Relaxed point defects in HgCd3S4 (P-43m)

Each is one defect in a periodic cell, named by the atoms that it adds and removes. Nearby atoms may have rearranged, and its site needn't be the most stable one. Unless it was free, the lattice is the bulk crystal's, which may come from another functional.

Na in place of one Cd atom (Cd17Hg6NaS24, charge +1), relaxed in r2SCAN+rVV10:
48
Lattice="-5.8614 -5.8614 5.8614 -5.8614 5.8614 5.8614 -5.8614 0 -11.7229" pbc="T T T"
S -7.384 -1.512 -10.153
S -10.269 4.387 -7.3
S -7.604 1.328 -7.153
Hg -5.73 0.173 -6.033
Cd -8.739 -2.703 -5.769
Cd -8.978 2.847 -5.749
S -7.012 -1.44 -4.471
S -10.344 1.373 -4.248
S -9.936 -3.678 -3.659
Cd -8.627 -0.095 -3.116
Cd -2.978 0.04 -3.03
Cd -5.904 2.905 -2.999
Na -12.337 -2.846 -2.815
Cd -11.723 2.919 -2.843
S -9.875 -2.18 -2.167
S -7.363 1.424 -1.551
S -4.299 -1.428 -1.459
S -10.193 4.422 -1.534
S -13.319 1.539 -1.412
Cd -8.568 -3.041 -0.094
Hg -5.854 0.006 -0.052
Cd -8.745 2.949 -0.092
Hg -12.053 0.343 0.355
S -10.193 -4.274 1.387
S -7.367 -1.437 1.413
S -10.148 1.462 1.418
S -13.308 -1.479 1.462
S -4.408 1.441 1.47
S -7.352 4.362 1.477
Cd -5.945 -2.89 2.908
Cd -5.856 2.905 2.904
Cd -3.06 -0.058 2.984
Cd -8.779 -0.03 2.959
Cd -11.58 2.947 2.955
Cd -14.513 0.089 3.074
S -10.266 -1.548 4.296
S -7.401 -4.362 4.365
S -4.495 -1.531 4.446
S -12.871 1.383 4.44
S -7.359 1.511 4.36
Hg -6.283 5.533 5.567
Cd -8.862 -2.936 5.869
Hg -5.931 0.008 5.868
Cd -8.817 2.883 5.886
Hg -11.537 -0.18 5.983
S -7.569 -1.307 7.215
S -10.31 1.532 7.379
Cd -8.875 0.062 8.811

Na in place of one Cd atom (Cd35Hg12NaS48, charge -1), relaxed in r2SCAN+rVV10:
96
Lattice="5.8614 11.7229 5.8614 5.8614 5.8614 -11.7229 -5.8614 11.7229 -5.8614" pbc="T T T"
Cd -0.002 14.676 -14.653
Cd 2.926 11.727 -14.647
Cd 2.935 23.451 -14.633
S 1.476 16.112 -13.187
S 4.383 19.054 -13.19
Hg -0.042 17.613 -11.752
Cd 2.927 8.808 -11.725
Hg 0.007 11.733 -11.727
Hg 5.818 11.698 -11.696
Cd 2.928 14.652 -11.725
Hg 5.854 17.584 -11.721
Cd 2.93 20.536 -11.719
Hg 5.852 23.459 -11.717
S 4.32 10.284 -10.285
S 1.459 13.217 -10.25
S -1.481 16.101 -10.237
S 4.392 16.096 -10.241
S 1.482 19.048 -10.249
S 7.34 19.049 -10.242
S 4.401 21.975 -10.23
S 7.337 24.93 -10.244
Cd 2.923 5.849 -8.772
Cd 0.013 8.791 -8.793
Na 5.86 8.798 -8.788
Cd -2.925 11.721 -8.79
Cd 2.923 11.724 -8.811
Cd 5.86 14.624 -8.791
Cd -0.002 14.665 -8.79
Cd 2.93 17.578 -8.799
Cd 8.794 17.573 -8.785
Cd 5.86 20.504 -8.793
Cd 2.93 23.455 -8.797
S -1.462 13.197 -7.351
S 7.318 21.97 -7.352
S 4.318 7.296 -7.304
S 1.473 10.248 -7.331
S 7.4 10.291 -7.297
S 4.374 13.194 -7.326
S 1.479 16.112 -7.332
S 7.33 16.094 -7.34
S 10.238 19.045 -7.335
S 4.383 19.05 -7.338
S 1.474 21.971 -7.343
S 4.381 24.931 -7.338
Cd 2.926 2.936 -5.855
Hg 0.003 5.866 -5.851
Cd -2.931 8.799 -5.864
Cd 2.927 8.769 -5.859
Hg -0.007 11.722 -5.865
Hg 5.899 11.702 -5.886
Cd -2.933 14.634 -5.86
Cd 2.925 14.647 -5.859
Cd 8.792 14.648 -5.856
Hg -0.007 17.586 -5.863
Hg 5.866 17.581 -5.86
Cd 2.936 20.52 -5.868
Hg -5.821 11.752 -5.831
S 1.461 7.333 -4.362
S -1.461 10.233 -4.39
S 4.378 10.257 -4.39
S -4.326 13.161 -4.417
S 1.465 13.202 -4.377
S 7.331 13.214 -4.369
S -1.474 16.115 -4.391
S 4.376 16.108 -4.386
S 10.241 16.111 -4.396
S 7.334 19.048 -4.391
S 1.485 19.057 -4.396
S 4.392 21.967 -4.392
Cd 5.863 8.796 -2.955
Cd -0.003 2.93 -2.907
Cd 2.928 5.856 -2.929
Cd -0.001 8.795 -2.92
Cd -2.932 11.717 -2.946
Cd 2.925 11.719 -2.935
Cd 5.842 14.649 -2.926
Cd -0.018 14.657 -2.924
Cd 2.928 17.584 -2.926
Cd 0.014 20.521 -2.943
S 1.476 4.392 -1.469
S -1.481 7.347 -1.484
S 4.392 7.343 -1.486
S 1.478 10.249 -1.467
S 4.37 13.194 -1.469
S 1.47 16.11 -1.469
S 7.307 16.089 -1.466
S -1.455 19.084 -1.479
S 4.386 19.057 -1.477
S 1.48 21.962 -1.49
Cd 2.932 8.786 -0.001
Hg 5.865 11.729 0
Cd 2.924 14.656 0.009
S 1.484 7.332 1.465
S 4.389 10.246 1.469
S 7.333 13.196 1.484
S 4.381 16.104 1.485

Na in place of one Cd atom (Cd35Hg12NaS48, atomic moments summing to 0.7 μB), relaxed in r2SCAN+rVV10:
96
Lattice="5.8614 11.7229 5.8614 5.8614 5.8614 -11.7229 -5.8614 11.7229 -5.8614" pbc="T T T"
Cd -0.001 14.678 -14.652
Cd 2.926 11.732 -14.646
Cd 2.938 23.456 -14.626
S 1.477 16.118 -13.185
S 4.39 19.053 -13.187
Cd 2.926 8.81 -11.726
Hg 0.006 11.734 -11.729
Hg 5.819 11.706 -11.692
Cd 2.93 14.657 -11.724
Hg -0.041 17.617 -11.748
Hg 5.859 17.584 -11.716
Cd 2.937 20.536 -11.714
Hg 5.854 23.46 -11.715
S 4.321 10.286 -10.286
S 1.458 13.22 -10.251
S -1.482 16.106 -10.235
S 4.394 16.098 -10.241
S 1.483 19.048 -10.247
S 4.405 21.978 -10.227
S 7.338 24.934 -10.244
Cd 2.921 5.854 -8.772
Cd 0.012 8.793 -8.794
Na 5.862 8.799 -8.788
Cd -2.924 11.725 -8.791
Cd 2.926 11.732 -8.813
Cd 5.863 14.629 -8.789
Cd 0 14.671 -8.79
Cd 2.933 17.58 -8.796
Cd 8.796 17.575 -8.784
Cd 5.862 20.504 -8.791
Cd 2.933 23.457 -8.795
S 7.319 21.974 -7.352
S 4.313 7.297 -7.295
S 1.474 10.254 -7.333
S 7.403 10.288 -7.293
S -1.461 13.201 -7.349
S 4.378 13.194 -7.324
S 1.479 16.113 -7.329
S 7.331 16.097 -7.338
S 10.241 19.047 -7.333
S 4.385 19.052 -7.336
S 1.476 21.974 -7.341
S 4.383 24.935 -7.336
Cd 2.926 2.938 -5.855
Hg -0.001 5.865 -5.851
Cd -2.93 8.8 -5.864
Cd 2.925 8.784 -5.854
Hg -0.004 11.729 -5.864
Hg 5.905 11.707 -5.886
Cd -2.927 14.649 -5.862
Cd 2.928 14.651 -5.858
Cd 8.794 14.653 -5.854
Hg -0.001 17.592 -5.861
Hg 5.865 17.58 -5.861
Cd 2.937 20.522 -5.868
Hg -5.82 11.752 -5.833
S 1.459 7.336 -4.366
S -1.457 10.237 -4.392
S 4.383 10.262 -4.389
S -4.318 13.161 -4.426
S 1.467 13.203 -4.378
S 7.333 13.216 -4.369
S -1.471 16.12 -4.387
S 4.378 16.111 -4.385
S 10.244 16.118 -4.395
S 1.487 19.06 -4.394
S 7.333 19.051 -4.392
S 4.393 21.972 -4.391
Cd 5.866 8.799 -2.952
Cd -0.004 2.932 -2.908
Cd 2.928 5.865 -2.927
Cd 0.001 8.801 -2.919
Cd -2.927 11.723 -2.944
Cd 2.928 11.725 -2.932
Cd -0.014 14.66 -2.922
Cd 5.843 14.652 -2.926
Cd 2.929 17.587 -2.925
Cd 0.015 20.523 -2.943
S 1.474 4.398 -1.468
S 4.394 7.344 -1.483
S -1.478 7.351 -1.483
S 1.482 10.25 -1.467
S 4.373 13.197 -1.467
S 1.472 16.113 -1.467
S 7.308 16.093 -1.464
S -1.452 19.087 -1.474
S 4.389 19.06 -1.476
S 1.482 21.966 -1.489
Cd 2.935 8.789 0.002
Hg 5.866 11.73 0
Cd 2.925 14.659 0.01
S 1.485 7.332 1.467
S 4.391 10.248 1.47
S 1.481 13.189 1.481
S 7.333 13.2 1.484
S 4.382 16.108 1.485
